Relaxed structures from a DFT study of Ta(HCl)(NH2)Cl3 adsorbed on N-terminated ε-TaN(10-11)

They can include metastable forms and reference structures, such as a clean host or a free molecule. Learned potentials proposed many of the starting structures, and made any amorphous part.

A slab (Cl4H3N49Ta49), relaxed in rev-vdW-DF2 with the first 56 atoms held:
105
Lattice="10.7408 0 0 0 10.4199 0 0 0 27.5" pbc="T T F"
N 3.712 1.023 6
N 9.083 3.628 6
N 3.712 6.233 6
N 9.083 8.838 6
Ta 5.541 0 6.553
Ta 0.17 2.605 6.553
Ta 5.541 5.21 6.553
Ta 0.17 7.815 6.553
Ta 2.224 0 6.961
N 7.594 0.559 6.961
Ta 7.594 2.605 6.961
N 2.224 3.164 6.961
Ta 2.224 5.21 6.961
N 7.594 5.769 6.961
Ta 7.594 7.815 6.961
N 2.224 8.374 6.961
Ta 9.648 0 7.369
Ta 4.277 2.605 7.369
Ta 9.648 5.21 7.369
Ta 4.277 7.815 7.369
N 0.735 1.023 7.922
N 6.106 3.628 7.922
N 0.735 6.233 7.922
N 6.106 8.838 7.922
N 5.292 1.023 8.447
N 10.662 3.628 8.447
N 5.292 6.233 8.447
N 10.662 8.838 8.447
Ta 7.12 0 9
Ta 1.75 2.605 9
Ta 7.12 5.21 9
Ta 1.75 7.815 9
Ta 3.803 0 9.408
N 9.174 0.559 9.408
Ta 9.174 2.605 9.408
N 3.803 3.164 9.408
Ta 3.803 5.21 9.408
N 9.174 5.769 9.408
Ta 9.174 7.815 9.408
N 3.803 8.374 9.408
Ta 0.486 0 9.816
Ta 5.857 2.605 9.816
Ta 0.486 5.21 9.816
Ta 5.857 7.815 9.816
N 2.315 1.023 10.369
N 7.685 3.628 10.369
N 2.315 6.233 10.369
N 7.685 8.838 10.369
N 6.872 1.023 10.894
N 1.501 3.628 10.894
N 6.872 6.233 10.894
N 1.501 8.838 10.894
Ta 8.7 0 11.447
Ta 3.33 2.605 11.447
Ta 8.7 5.21 11.447
Ta 3.33 7.815 11.447
Ta 0.016 7.808 11.837
N 5.384 8.381 11.825
N 0.019 0.552 11.856
Ta 0.02 2.594 11.851
N 5.385 3.162 11.858
Ta 5.386 5.208 11.867
N 0.01 5.771 11.857
Ta 5.387 10.413 11.851
Ta 2.08 0.004 12.284
Ta 7.444 2.609 12.259
Ta 2.067 5.205 12.266
Ta 7.436 7.804 12.26
N 3.899 1.017 12.82
N 9.273 3.628 12.785
N 3.888 6.239 12.8
N 9.281 8.83 12.793
N 8.423 1.006 13.334
N 3.016 8.798 13.348
N 3.045 3.582 13.353
N 8.398 6.194 13.351
Ta 5.009 2.597 13.921
Ta 10.333 5.236 13.921
Ta 4.949 7.843 13.881
Ta 10.376 10.419 13.942
Ta 6.891 10.396 14.246
N 1.636 0.607 14.313
Ta 1.473 2.608 14.265
N 7.01 3.24 14.306
Ta 6.815 5.249 14.294
N 1.61 5.755 14.292
N 6.995 8.386 14.286
Ta 1.594 7.759 14.467
Ta 9.088 2.648 14.591
Ta 3.686 5.208 14.634
Ta 9.092 7.863 14.607
Ta 3.741 10.364 14.691
N 5.426 0.966 15.113
N 10.721 3.592 15.161
N 10.697 8.817 15.175
N 5.336 6.31 15.267
Ta 4.042 7.436 16.589
N 1.884 7.479 16.624
H 1.424 6.602 16.897
Cl 3.47 5.046 17.119
Cl 3.47 9.912 17.095
H 1.443 8.237 17.154
Cl 6.175 7.941 17.676
H 4.846 7.855 19.243
Cl 3.564 7.551 19.482

A slab (Cl4H3N49Ta49), relaxed in rev-vdW-DF2 with the first 56 atoms held:
105
Lattice="10.7408 0 0 0 10.4199 0 0 0 27.5" pbc="T T F"
N 3.712 1.023 6
N 9.083 3.628 6
N 3.712 6.233 6
N 9.083 8.838 6
Ta 5.541 0 6.553
Ta 0.17 2.605 6.553
Ta 5.541 5.21 6.553
Ta 0.17 7.815 6.553
Ta 2.224 0 6.961
N 7.594 0.559 6.961
Ta 7.594 2.605 6.961
N 2.224 3.164 6.961
Ta 2.224 5.21 6.961
N 7.594 5.769 6.961
Ta 7.594 7.815 6.961
N 2.224 8.374 6.961
Ta 9.648 0 7.369
Ta 4.277 2.605 7.369
Ta 9.648 5.21 7.369
Ta 4.277 7.815 7.369
N 0.735 1.023 7.922
N 6.106 3.628 7.922
N 0.735 6.233 7.922
N 6.106 8.838 7.922
N 5.292 1.023 8.447
N 10.662 3.628 8.447
N 5.292 6.233 8.447
N 10.662 8.838 8.447
Ta 7.12 0 9
Ta 1.75 2.605 9
Ta 7.12 5.21 9
Ta 1.75 7.815 9
Ta 3.803 0 9.408
N 9.174 0.559 9.408
Ta 9.174 2.605 9.408
N 3.803 3.164 9.408
Ta 3.803 5.21 9.408
N 9.174 5.769 9.408
Ta 9.174 7.815 9.408
N 3.803 8.374 9.408
Ta 0.486 0 9.816
Ta 5.857 2.605 9.816
Ta 0.486 5.21 9.816
Ta 5.857 7.815 9.816
N 2.315 1.023 10.369
N 7.685 3.628 10.369
N 2.315 6.233 10.369
N 7.685 8.838 10.369
N 6.872 1.023 10.894
N 1.501 3.628 10.894
N 6.872 6.233 10.894
N 1.501 8.838 10.894
Ta 8.7 0 11.447
Ta 3.33 2.605 11.447
Ta 8.7 5.21 11.447
Ta 3.33 7.815 11.447
N 0.015 0.572 11.815
Ta 5.393 10.411 11.845
Ta 0.013 2.605 11.852
N 5.391 3.158 11.855
Ta 5.391 5.2 11.851
N 0.013 5.763 11.863
Ta 0.017 7.809 11.868
N 5.382 8.375 11.861
Ta 2.07 10.41 12.248
Ta 7.457 2.609 12.29
Ta 2.07 5.213 12.262
Ta 7.44 7.812 12.272
N 3.911 1.015 12.786
N 9.264 3.625 12.822
N 3.902 6.233 12.788
N 9.26 8.838 12.805
N 8.388 0.977 13.338
N 3.049 3.611 13.334
N 3.031 8.8 13.348
N 8.422 6.193 13.364
Ta 10.332 0.015 13.853
Ta 5 2.612 13.937
Ta 10.373 5.187 13.929
Ta 4.967 7.84 13.925
Ta 1.513 2.581 14.246
N 1.624 0.573 14.257
N 7.013 3.207 14.33
Ta 6.845 5.21 14.268
N 1.63 5.837 14.309
Ta 1.451 7.851 14.287
N 6.986 8.371 14.302
Ta 6.951 10.381 14.462
Ta 3.704 0.055 14.603
Ta 3.716 5.252 14.591
Ta 9.104 2.481 14.728
Ta 9.055 7.819 14.666
N 5.304 1.014 15.145
N 0.042 3.546 15.129
N 5.351 6.192 15.159
N 10.717 8.929 15.247
Ta 9.477 10.185 16.554
N 9.043 1.94 16.814
Cl 7.026 10.173 16.999
Cl 8.929 7.748 17.144
H 8.155 2.035 17.319
H 9.765 2.446 17.343
Cl 0.95 0.38 17.438
H 10.542 0.228 19.161
Cl 9.281 10.38 19.501

A slab (Cl4H3N49Ta49), relaxed in rev-vdW-DF2 with the first 56 atoms held:
105
Lattice="10.7408 0 0 0 10.4199 0 0 0 27.5" pbc="T T F"
N 3.712 1.023 6
N 9.083 3.628 6
N 3.712 6.233 6
N 9.083 8.838 6
Ta 5.541 0 6.553
Ta 0.17 2.605 6.553
Ta 5.541 5.21 6.553
Ta 0.17 7.815 6.553
Ta 2.224 0 6.961
N 7.594 0.559 6.961
Ta 7.594 2.605 6.961
N 2.224 3.164 6.961
Ta 2.224 5.21 6.961
N 7.594 5.769 6.961
Ta 7.594 7.815 6.961
N 2.224 8.374 6.961
Ta 9.648 0 7.369
Ta 4.277 2.605 7.369
Ta 9.648 5.21 7.369
Ta 4.277 7.815 7.369
N 0.735 1.023 7.922
N 6.106 3.628 7.922
N 0.735 6.233 7.922
N 6.106 8.838 7.922
N 5.292 1.023 8.447
N 10.662 3.628 8.447
N 5.292 6.233 8.447
N 10.662 8.838 8.447
Ta 7.12 0 9
Ta 1.75 2.605 9
Ta 7.12 5.21 9
Ta 1.75 7.815 9
Ta 3.803 0 9.408
N 9.174 0.559 9.408
Ta 9.174 2.605 9.408
N 3.803 3.164 9.408
Ta 3.803 5.21 9.408
N 9.174 5.769 9.408
Ta 9.174 7.815 9.408
N 3.803 8.374 9.408
Ta 0.486 0 9.816
Ta 5.857 2.605 9.816
Ta 0.486 5.21 9.816
Ta 5.857 7.815 9.816
N 2.315 1.023 10.369
N 7.685 3.628 10.369
N 2.315 6.233 10.369
N 7.685 8.838 10.369
N 6.872 1.023 10.894
N 1.501 3.628 10.894
N 6.872 6.233 10.894
N 1.501 8.838 10.894
Ta 8.7 0 11.447
Ta 3.33 2.605 11.447
Ta 8.7 5.21 11.447
Ta 3.33 7.815 11.447
Ta 0.022 2.594 11.849
Ta 0.022 7.806 11.848
N 5.382 8.384 11.825
N 0.02 0.552 11.856
N 5.384 3.16 11.858
Ta 5.387 5.206 11.865
N 0.011 5.769 11.858
Ta 5.386 10.415 11.852
Ta 2.082 0.003 12.284
Ta 7.444 2.607 12.257
Ta 2.07 5.21 12.269
Ta 7.433 7.806 12.255
N 3.898 1.016 12.823
N 9.276 3.626 12.785
N 3.893 6.241 12.809
N 9.277 8.829 12.791
N 8.424 1.007 13.328
N 3.051 3.592 13.348
N 8.402 6.196 13.351
N 3.015 8.799 13.36
Ta 10.369 0.006 13.937
Ta 5.003 2.599 13.925
Ta 10.337 5.229 13.924
Ta 4.946 7.835 13.88
Ta 6.893 10.398 14.243
N 1.638 0.607 14.314
Ta 1.478 2.607 14.267
N 7.009 3.228 14.303
Ta 6.825 5.232 14.279
N 1.613 5.755 14.297
N 6.985 8.388 14.272
Ta 1.556 7.768 14.438
Ta 9.089 2.644 14.59
Ta 3.686 5.177 14.647
Ta 9.071 7.867 14.605
Ta 3.74 10.368 14.704
N 5.43 0.964 15.11
N 10.68 8.822 15.148
N 10.727 3.585 15.161
N 5.367 6.291 15.28
Ta 4.16 7.428 16.597
N 3.596 5.356 16.816
Cl 1.674 7.425 16.971
Cl 3.556 9.921 17.115
H 4.359 4.755 17.154
H 2.744 5.138 17.338
Cl 6.338 8.038 17.511
H 5.167 7.781 19.229
Cl 3.916 7.412 19.498

A slab (Cl4H3N49Ta49), relaxed in rev-vdW-DF2 with the first 56 atoms held:
105
Lattice="10.7408 0 0 0 10.4199 0 0 0 27.5" pbc="T T F"
N 3.712 1.023 6
N 9.083 3.628 6
N 3.712 6.233 6
N 9.083 8.838 6
Ta 5.541 0 6.553
Ta 0.17 2.605 6.553
Ta 5.541 5.21 6.553
Ta 0.17 7.815 6.553
Ta 2.224 0 6.961
N 7.594 0.559 6.961
Ta 7.594 2.605 6.961
N 2.224 3.164 6.961
Ta 2.224 5.21 6.961
N 7.594 5.769 6.961
Ta 7.594 7.815 6.961
N 2.224 8.374 6.961
Ta 9.648 0 7.369
Ta 4.277 2.605 7.369
Ta 9.648 5.21 7.369
Ta 4.277 7.815 7.369
N 0.735 1.023 7.922
N 6.106 3.628 7.922
N 0.735 6.233 7.922
N 6.106 8.838 7.922
N 5.292 1.023 8.447
N 10.662 3.628 8.447
N 5.292 6.233 8.447
N 10.662 8.838 8.447
Ta 7.12 0 9
Ta 1.75 2.605 9
Ta 7.12 5.21 9
Ta 1.75 7.815 9
Ta 3.803 0 9.408
N 9.174 0.559 9.408
Ta 9.174 2.605 9.408
N 3.803 3.164 9.408
Ta 3.803 5.21 9.408
N 9.174 5.769 9.408
Ta 9.174 7.815 9.408
N 3.803 8.374 9.408
Ta 0.486 0 9.816
Ta 5.857 2.605 9.816
Ta 0.486 5.21 9.816
Ta 5.857 7.815 9.816
N 2.315 1.023 10.369
N 7.685 3.628 10.369
N 2.315 6.233 10.369
N 7.685 8.838 10.369
N 6.872 1.023 10.894
N 1.501 3.628 10.894
N 6.872 6.233 10.894
N 1.501 8.838 10.894
Ta 8.7 0 11.447
Ta 3.33 2.605 11.447
Ta 8.7 5.21 11.447
Ta 3.33 7.815 11.447
Ta 0.02 2.595 11.847
N 5.387 8.386 11.819
N 0.017 0.553 11.863
N 5.382 3.159 11.862
Ta 5.393 5.2 11.862
N 0.01 5.762 11.855
Ta 0.024 7.803 11.852
Ta 5.385 10.418 11.864
Ta 2.073 0.005 12.277
Ta 7.437 2.597 12.261
Ta 2.07 5.208 12.269
Ta 7.442 7.808 12.25
N 3.89 1.029 12.82
N 9.27 3.62 12.788
N 3.902 6.236 12.809
N 9.28 8.834 12.791
N 8.408 0.996 13.336
N 8.411 6.197 13.338
N 3.05 3.617 13.374
N 3.045 8.804 13.361
Ta 10.35 0.022 13.944
Ta 4.983 2.597 13.939
Ta 10.323 5.227 13.927
Ta 4.974 7.819 13.863
N 1.611 0.619 14.291
Ta 1.478 2.614 14.264
N 6.995 3.178 14.312
Ta 6.884 5.181 14.273
N 1.595 5.803 14.285
Ta 1.483 7.804 14.303
N 7.009 8.386 14.264
Ta 6.885 10.398 14.292
Ta 9.085 2.642 14.597
Ta 9.082 7.855 14.596
Ta 3.652 5.248 14.666
Ta 3.729 10.384 14.656
N 5.375 0.959 15.149
N 10.731 3.594 15.158
N 5.459 6.267 15.247
N 10.703 8.803 15.159
Cl 2.743 9.132 16.614
N 3.175 5.712 16.748
Ta 4.604 7.36 16.677
H 2.173 5.885 16.885
H 3.466 5.017 17.445
Cl 6.2 8.967 17.391
Cl 5.887 5.729 18.121
H 4.72 6.68 19.29
Cl 3.704 7.598 19.388
